Orthorhombic Nb8SnAu3C4 from first principles

This crystal was derived from Nb2AuC (P63/mmc; itself a constructed crystal) by replacing 25% of the Au by Sn in an ordered pattern.

We optimised the atoms and lattice with plane-wave r2SCAN, keeping the symmetry. For comparison we relaxed it with the hybrid HSE06 and PBEsol.

Computing times, on virtual CPUs of a shared AMD EPYC server
Method | k-points | One run
r2SCAN | 9×9×9 | 5.3 min on 2 CPUs
PBEsol | 9×9×9 | 3.1 min on 2 CPUs
HSE06 | 9×9×9 | 3 min on 16 CPUs
One run is the wall time to compute the 16-atom cell from scratch, at fixed geometry with those k-points, plus any analysis of its bands, orbitals and charges, which differs between methods.

The formation energy's elemental references include diamond-cubic C. HSE06 tends to make a metal's bands too wide and its moments too large, so a GGA is often nearer to measurement. The density of states is a broadened average over interpolated bands, and can be 20% or more from the value at the Fermi level itself.

Method | Formation energy (eV/atom) | Volume per atom (Å³) | Density of states within 0.4 eV of E_F (states/eV per atom)
r2SCAN | −0.532 | 15.19 | 0.44
HSE06 | −0.560 | 15.00 | 0.36
PBEsol | −0.522 | 14.85 | 0.45

It has no band gap in r2SCAN, and the states at the Fermi level are mainly Nb d. It has none in HSE06 either.

At 0 K, PBEsol finds no imaginary vibration at the zone centre. Its r2SCAN energy of mixing from Nb2AuC and Nb2SnC in the P63/mmc structure is −26 meV/atom.

The crystal is orthorhombic (Imm2). Its primitive cell in fractional coordinates:
a, b, c = 3.172, 5.482, 14.333 Å; α, β, γ = 78.98°, 96.35°, 90°
C 0.9986 0 0.9972
C 0.4976 0.5034 0.9952
C 0.2514 0.7472 0.5028
C 0.7524 0.2486 0.5048
Nb 0.7945 0.5401 0.589
Nb 0.294 0.038 0.588
Nb 0.2097 0.4544 0.4194
Nb 0.7091 0.9607 0.4183
Nb 0.0403 0.6238 0.0806
Nb 0.5409 0.129 0.0817
Nb 0.956 0.376 0.912
Nb 0.4555 0.8791 0.911
Sn 0.625 0.7028 0.25
Au 0.125 0.2131 0.25
Au 0.3751 0.2919 0.7502
Au 0.8749 0.7921 0.7498